Relaxed surfaces of TlOCl (Pmmn)

Miller indices refer to the conventional cell with roughly a = 3.7 Å, b = 4.2 Å, c = 8.0 Å. A slab's termination, or an adsorbate's site, needn't be the most stable one. Unless it was free, the lattice is the bulk crystal's, which may come from another functional.

A (001) slab (4 Cl, 4 O and 4 Tl atoms), relaxed in r2SCAN+rVV10:
12
Lattice="3.6836 0 0 0 4.2005 0 0 0 28.3101" pbc="T T F"
Cl 2.763 3.15 7.183
Tl 0.921 3.15 9.028
O 0.921 1.05 9.728
O 2.763 3.15 10.464
Tl 2.763 1.05 11.163
Cl 0.921 1.05 13.001
Cl 2.763 3.15 15.309
Tl 0.921 3.15 17.147
O 0.921 1.05 17.846
O 2.763 3.15 18.582
Tl 2.763 1.05 19.282
Cl 0.921 1.05 21.127

A (001) slab (6 Cl, 6 O and 6 Tl atoms), relaxed in r2SCAN+rVV10 with the first 6 atoms held:
18
Lattice="3.6836 0 0 0 4.2005 0 0 0 36.411" pbc="T T F"
Cl 2.763 3.15 15.301
Tl 0.921 3.15 17.139
O 0.921 1.05 17.837
O 2.763 3.15 18.574
Tl 2.763 1.05 19.272
Cl 0.921 1.05 21.11
Cl 2.763 3.15 7.183
Tl 0.921 3.15 9.028
O 0.921 1.05 9.728
O 2.763 3.15 10.464
Tl 2.763 1.05 11.163
Cl 0.921 1.05 13.001
Cl 2.763 3.15 23.41
Tl 0.921 3.15 25.248
O 0.921 1.05 25.947
O 2.763 3.15 26.683
Tl 2.763 1.05 27.383
Cl 0.921 1.05 29.228
